Relaxed structures: Pm-3m HfIr3(110) on Cmcm Sr3Sn2O7(100)

3 cells of HfIr3(110) on 2 of Sr3Sn2O7(100), with [1-10] along [001]; the film is strained by +2.8% and −1.7% in the plane and +0.3% along its normal. The learned potential PET-MAD placed the film on the substrate, for up to three pairs of terminations. DFT then relaxed up to 6 Å on each side of the interface, with the rest of the substrate held and the rest of the film rigid, and the same atoms of each slab alone.

The interface (15 Hf, 45 Ir, 56 O, 16 Sn and 24 Sr atoms), relaxed in r2SCAN+rVV10:
156
Lattice="5.7091 0 0 0 11.5818 0 0 0 46.08" pbc="T T F"
O 1.438 1.78 6.638
O 4.27 4.007 6.638
O 1.438 7.571 6.638
O 4.27 9.798 6.638
Sr 4.271 1.554 6.858
Sr 1.43 4.234 6.86
Sr 4.271 7.345 6.858
Sr 1.43 10.025 6.86
O 5.701 0.005 8.382
O 2.845 5.782 8.396
O 5.701 5.796 8.382
O 2.845 11.572 8.396
Sn 1.426 1.437 8.636
Sn 4.282 4.35 8.637
Sn 1.426 7.228 8.636
Sn 4.282 10.141 8.637
O 0.005 2.9 8.947
O 0.005 8.69 8.947
O 2.86 2.887 8.954
O 2.86 8.678 8.954
O 1.421 1.052 10.656
Sr 4.281 1.466 10.667
Sr 1.431 4.325 10.665
O 4.282 4.738 10.656
O 1.421 6.843 10.656
Sr 4.281 7.257 10.667
Sr 1.431 10.116 10.665
O 4.282 10.529 10.656
O 0 2.896 12.377
O 2.854 2.896 12.377
O 0 8.686 12.377
O 2.854 8.686 12.377
Sn 1.427 1.442 12.673
Sn 4.282 4.349 12.673
Sn 1.427 7.233 12.673
Sn 4.282 10.14 12.673
O 0 0 12.915
O 2.854 0 12.915
O 0 5.791 12.915
O 2.854 5.791 12.915
Sr 4.282 1.51 14.488
Sr 1.427 4.281 14.488
Sr 4.282 7.301 14.488
Sr 1.427 10.072 14.488
O 1.427 1.758 14.699
O 4.282 4.033 14.699
O 1.427 7.549 14.699
O 4.282 9.824 14.699
O 4.282 1.137 16.871
O 1.427 4.654 16.871
O 4.282 6.928 16.871
O 1.427 10.445 16.871
Sr 1.427 1.386 17.082
Sr 4.282 4.405 17.082
Sr 1.427 7.177 17.082
Sr 4.282 10.196 17.082
O 0 2.896 18.655
O 2.854 2.896 18.655
O 0 8.686 18.655
O 2.854 8.686 18.655
Sn 4.282 1.453 18.897
Sn 1.427 4.338 18.897
Sn 4.282 7.244 18.897
Sn 1.427 10.128 18.897
O 0 0 19.193
O 2.854 0 19.193
O 0 5.791 19.193
O 2.854 5.791 19.193
Sr 1.451 1.462 20.915
O 4.23 1.829 20.918
O 1.372 3.959 20.918
Sr 4.359 4.37 20.884
Sr 1.502 7.209 20.894
O 4.217 7.621 20.92
O 1.386 9.749 20.915
Sr 4.302 10.12 20.909
O 3.018 5.592 22.57
O 0.148 5.972 22.566
O 0.053 0.096 22.685
O 2.904 11.483 22.7
Sn 4.235 1.505 22.916
Sn 1.372 10.072 22.911
Sn 1.391 4.41 22.957
Sn 4.239 7.174 22.964
O 2.628 2.749 23.186
O 5.548 3.077 23.151
O 2.668 8.488 23.163
O 5.47 8.836 23.17
Sr 1.26 1.255 24.679
Sr 4.1 10.314 24.654
Sr 4.042 4.219 24.808
Sr 1.145 7.413 24.888
O 4.381 1.231 24.956
O 1.571 4.912 24.961
O 4.436 6.705 24.972
O 1.481 10.339 24.957
Ir 4.433 1.858 27.054
Ir 1.653 5.54 27.054
Ir 4.543 5.944 27.093
Ir 1.657 9.752 27.06
Ir 1.651 2.005 27.3
Ir 4.597 9.637 27.303
Ir 0.151 3.882 28.422
Ir 0.295 7.71 28.422
Hf 3.031 7.71 28.401
Ir 0.239 0.036 28.452
Hf 3.14 3.892 28.47
Hf 3.087 11.579 28.471
Ir 4.506 1.942 29.827
Ir 1.667 5.8 29.809
Ir 4.511 5.811 29.816
Ir 1.672 9.647 29.819
Ir 1.66 1.94 29.887
Ir 4.515 9.643 29.884
Hf 0.234 0.003 31.237
Ir 3.09 0.002 31.231
Hf 0.221 3.879 31.224
Ir 3.085 3.877 31.23
Hf 0.248 7.716 31.229
Ir 3.087 7.719 31.21
Ir 1.661 1.936 32.62
Ir 4.515 1.937 32.62
Ir 1.661 5.797 32.62
Ir 4.515 5.798 32.62
Ir 1.661 9.657 32.62
Ir 4.515 9.658 32.62
Ir 0.232 0.007 34.012
Hf 3.087 0.006 34.012
Ir 0.232 3.867 34.012
Hf 3.087 3.867 34.012
Ir 0.232 7.728 34.012
Hf 3.087 7.728 34.012
Ir 1.673 1.935 35.41
Ir 4.506 1.936 35.409
Ir 1.673 5.796 35.41
Ir 4.506 5.797 35.409
Ir 1.673 9.657 35.41
Ir 4.506 9.657 35.409
Hf 0.23 0.007 36.766
Ir 3.091 0.006 36.827
Hf 0.23 3.868 36.766
Ir 3.091 3.866 36.827
Hf 0.23 7.728 36.766
Ir 3.091 7.727 36.827
Ir 1.662 1.934 38.233
Ir 4.518 1.934 38.239
Ir 1.662 5.794 38.233
Ir 4.518 5.794 38.239
Ir 1.662 9.655 38.233
Ir 4.518 9.655 38.239
Ir 0.236 0.003 39.448
Ir 0.236 3.864 39.448
Ir 0.236 7.724 39.448
Hf 3.087 0.006 39.462
Hf 3.087 3.866 39.462
Hf 3.087 7.727 39.462

The strained slab of Pm-3m HfIr3(110) alone (15 Hf and 45 Ir atoms), relaxed in r2SCAN+rVV10:
60
Lattice="5.7091 0 0 0 11.5818 0 0 0 25.6" pbc="T T F"
Ir 1.647 1.937 6.666
Ir 4.478 1.936 6.666
Ir 1.647 5.797 6.666
Ir 4.478 5.797 6.666
Ir 1.646 9.658 6.666
Ir 4.478 9.658 6.666
Ir 0.207 0.006 7.886
Hf 3.062 0.006 7.917
Ir 0.207 3.866 7.886
Hf 3.062 3.867 7.917
Ir 0.207 7.727 7.886
Hf 3.062 7.727 7.917
Ir 1.643 1.936 9.315
Ir 4.48 1.936 9.315
Ir 1.644 5.797 9.315
Ir 4.48 5.797 9.315
Ir 1.643 9.658 9.315
Ir 4.48 9.658 9.315
Hf 0.207 0.006 10.704
Ir 3.062 0.006 10.702
Hf 0.207 3.867 10.704
Ir 3.062 3.867 10.702
Hf 0.208 7.727 10.704
Ir 3.062 7.727 10.702
Ir 1.635 1.936 12.089
Ir 4.489 1.937 12.088
Ir 1.635 5.796 12.089
Ir 4.489 5.797 12.088
Ir 1.635 9.657 12.089
Ir 4.489 9.658 12.088
Ir 0.206 0.006 13.481
Hf 3.062 0.006 13.481
Ir 0.206 3.867 13.481
Hf 3.062 3.867 13.481
Ir 0.206 7.728 13.481
Hf 3.062 7.727 13.481
Ir 1.647 1.935 14.879
Ir 4.48 1.936 14.878
Ir 1.647 5.795 14.879
Ir 4.48 5.796 14.878
Ir 1.647 9.656 14.879
Ir 4.48 9.657 14.878
Hf 0.204 0.007 16.235
Hf 0.204 3.867 16.235
Hf 0.204 7.728 16.235
Ir 3.065 0.005 16.296
Ir 3.065 3.866 16.296
Ir 3.065 7.726 16.296
Ir 1.636 1.933 17.702
Ir 4.492 1.933 17.708
Ir 1.636 5.794 17.702
Ir 4.492 5.794 17.708
Ir 1.636 9.654 17.702
Ir 4.492 9.655 17.708
Ir 0.21 0.003 18.917
Hf 3.061 0.005 18.931
Ir 0.21 3.863 18.917
Hf 3.061 3.866 18.931
Ir 0.21 7.724 18.917
Hf 3.061 7.727 18.931

The interface (15 Hf, 45 Ir, 56 O, 16 Sn and 24 Sr atoms), relaxed in r2SCAN+rVV10:
156
Lattice="5.7091 0 0 0 11.5818 0 0 0 46.08" pbc="T T F"
O 1.438 1.78 6.542
O 4.27 4.007 6.542
O 1.438 7.571 6.542
O 4.27 9.798 6.542
Sr 4.271 1.554 6.763
Sr 1.43 4.234 6.764
Sr 4.271 7.345 6.763
Sr 1.43 10.025 6.764
O 5.701 0.005 8.286
O 2.845 5.782 8.3
O 5.701 5.796 8.286
O 2.845 11.572 8.3
Sn 1.426 1.437 8.541
Sn 4.282 4.35 8.541
Sn 1.426 7.228 8.541
Sn 4.282 10.141 8.541
O 0.005 2.9 8.851
O 2.86 2.887 8.859
O 0.005 8.69 8.851
O 2.86 8.678 8.859
O 1.421 1.052 10.56
Sr 4.281 1.466 10.571
Sr 1.431 4.325 10.569
O 4.282 4.738 10.56
O 1.421 6.843 10.56
Sr 4.281 7.257 10.571
Sr 1.431 10.116 10.569
O 4.282 10.529 10.56
O 0 2.896 12.281
O 2.854 2.896 12.281
O 0 8.686 12.281
O 2.854 8.686 12.281
Sn 1.427 1.442 12.577
Sn 4.282 4.349 12.577
Sn 1.427 7.233 12.577
Sn 4.282 10.14 12.577
O 0 0 12.819
O 2.854 0 12.819
O 0 5.791 12.819
O 2.854 5.791 12.819
Sr 4.282 1.51 14.392
Sr 1.427 4.281 14.392
Sr 4.282 7.301 14.392
Sr 1.427 10.072 14.392
O 1.427 1.758 14.603
O 4.282 4.033 14.603
O 1.427 7.549 14.603
O 4.282 9.824 14.603
O 4.282 1.137 16.775
O 1.427 4.654 16.775
O 4.282 6.928 16.775
O 1.427 10.445 16.775
Sr 1.427 1.386 16.986
Sr 4.282 4.405 16.986
Sr 1.427 7.177 16.986
Sr 4.282 10.196 16.986
O 0 2.896 18.559
O 2.854 2.896 18.559
O 0 8.686 18.559
O 2.854 8.686 18.559
Sn 4.282 1.453 18.801
Sn 1.427 4.338 18.801
Sn 4.282 7.244 18.801
Sn 1.427 10.128 18.801
O 0 0 19.097
O 2.854 0 19.097
O 0 5.791 19.097
O 2.854 5.791 19.097
Sr 1.518 1.43 20.814
O 4.223 1.848 20.83
Sr 4.32 4.346 20.801
Sr 1.458 7.231 20.838
O 4.251 7.605 20.79
O 1.39 9.761 20.806
Sr 4.336 10.146 20.79
O 1.361 3.965 20.853
O 0.167 0.212 22.497
O 3.043 11.402 22.528
O 2.984 5.658 22.558
O 0.053 5.916 22.638
Sn 4.244 7.284 22.796
Sn 1.368 10.153 22.809
Sn 4.281 1.398 22.884
Sn 1.382 4.295 22.867
O 2.607 8.458 22.979
O 5.458 8.889 22.956
O 2.717 2.696 23.139
O 5.507 3.015 23.189
Sr 4.081 4.559 24.529
Sr 1.316 7.151 24.694
Sr 3.954 9.983 24.65
O 1.513 10.436 24.745
Sr 1.335 1.371 24.81
O 1.551 4.718 24.801
O 4.413 0.854 25.048
O 4.34 7.218 24.998
Hf 4.464 0.394 27.12
Hf 4.422 7.642 27.102
Ir 1.666 3.939 27.31
Ir 1.623 0.06 27.455
Hf 4.525 3.952 27.543
Ir 1.599 7.952 27.452
Ir 0.062 9.783 28.509
Ir 3.176 9.784 28.491
Ir 0.234 2.024 28.609
Ir 3.022 2.04 28.618
Ir 3.033 5.943 28.56
Ir 0.216 5.959 28.552
Ir 4.476 0.135 29.983
Hf 1.618 4.017 30.015
Ir 4.475 7.836 29.968
Hf 1.625 0.082 30.071
Ir 4.478 3.998 30.052
Hf 1.627 7.873 30.072
Ir 0.193 2.054 31.413
Ir 3.054 2.055 31.414
Ir 0.19 5.929 31.414
Ir 3.055 5.929 31.414
Ir 0.174 9.774 31.403
Ir 3.071 9.775 31.405
Ir 1.622 0.129 32.797
Hf 4.477 0.128 32.798
Ir 1.622 3.989 32.797
Hf 4.477 3.989 32.798
Ir 1.622 7.85 32.797
Hf 4.477 7.849 32.798
Ir 0.196 2.058 34.19
Ir 3.05 2.059 34.189
Ir 0.196 5.919 34.19
Ir 3.05 5.92 34.189
Ir 0.196 9.779 34.19
Ir 3.05 9.78 34.189
Hf 1.621 0.13 35.58
Ir 4.478 0.128 35.572
Hf 1.621 3.991 35.58
Ir 4.478 3.988 35.572
Ir 4.478 7.849 35.572
Hf 1.621 7.851 35.58
Ir 0.181 2.059 36.962
Ir 3.067 2.057 36.961
Ir 0.181 5.92 36.962
Ir 3.067 5.918 36.961
Ir 0.181 9.78 36.962
Ir 3.067 9.778 36.961
Ir 1.625 0.129 38.399
Hf 4.479 0.13 38.366
Ir 1.625 3.99 38.399
Hf 4.479 3.991 38.366
Ir 1.625 7.85 38.399
Hf 4.479 7.851 38.366
Ir 0.232 2.056 39.608
Ir 3.024 2.059 39.609
Ir 0.232 5.917 39.608
Ir 3.024 5.919 39.609
Ir 0.232 9.777 39.608
Ir 3.024 9.78 39.609

The strained slab of Pm-3m HfIr3(110) alone (15 Hf and 45 Ir atoms), relaxed in r2SCAN+rVV10:
60
Lattice="5.7091 0 0 0 11.5818 0 0 0 25.6" pbc="T T F"
Ir 1.621 0.148 6.706
Hf 4.476 0.148 6.671
Ir 1.621 4.009 6.706
Hf 4.476 4.009 6.671
Ir 1.621 7.869 6.706
Hf 4.475 7.869 6.672
Ir 0.19 2.078 7.892
Ir 3.051 2.078 7.892
Ir 0.19 5.939 7.892
Ir 3.051 5.939 7.892
Ir 0.19 9.799 7.892
Ir 3.051 9.8 7.892
Ir 4.476 0.148 9.309
Ir 4.476 4.009 9.309
Ir 4.476 7.869 9.309
Hf 1.621 0.148 9.364
Hf 1.621 4.009 9.364
Hf 1.621 7.869 9.364
Ir 0.189 2.078 10.735
Ir 3.053 2.078 10.735
Ir 0.189 5.939 10.735
Ir 3.053 5.939 10.735
Ir 0.189 9.8 10.735
Ir 3.053 9.8 10.735
Ir 1.62 0.148 12.12
Hf 4.476 0.148 12.12
Ir 1.62 4.009 12.12
Hf 4.476 4.009 12.12
Ir 1.62 7.87 12.12
Hf 4.476 7.869 12.12
Ir 0.195 2.078 13.513
Ir 3.048 2.079 13.512
Ir 0.195 5.938 13.513
Ir 3.048 5.939 13.512
Ir 0.195 9.799 13.513
Ir 3.048 9.8 13.512
Hf 1.62 0.15 14.902
Ir 4.477 0.147 14.895
Hf 1.62 4.01 14.902
Ir 4.477 4.008 14.895
Hf 1.62 7.871 14.902
Ir 4.477 7.869 14.895
Ir 0.179 2.079 16.284
Ir 3.065 2.077 16.283
Ir 0.179 5.939 16.284
Ir 3.065 5.938 16.283
Ir 0.179 9.8 16.284
Ir 3.065 9.798 16.283
Ir 1.623 0.149 17.722
Hf 4.478 0.15 17.689
Ir 1.623 4.009 17.722
Hf 4.478 4.01 17.689
Ir 1.623 7.87 17.722
Hf 4.478 7.871 17.689
Ir 0.23 2.076 18.93
Ir 3.023 2.078 18.932
Ir 0.23 5.936 18.93
Ir 3.023 5.939 18.932
Ir 0.23 9.797 18.93
Ir 3.023 9.8 18.932
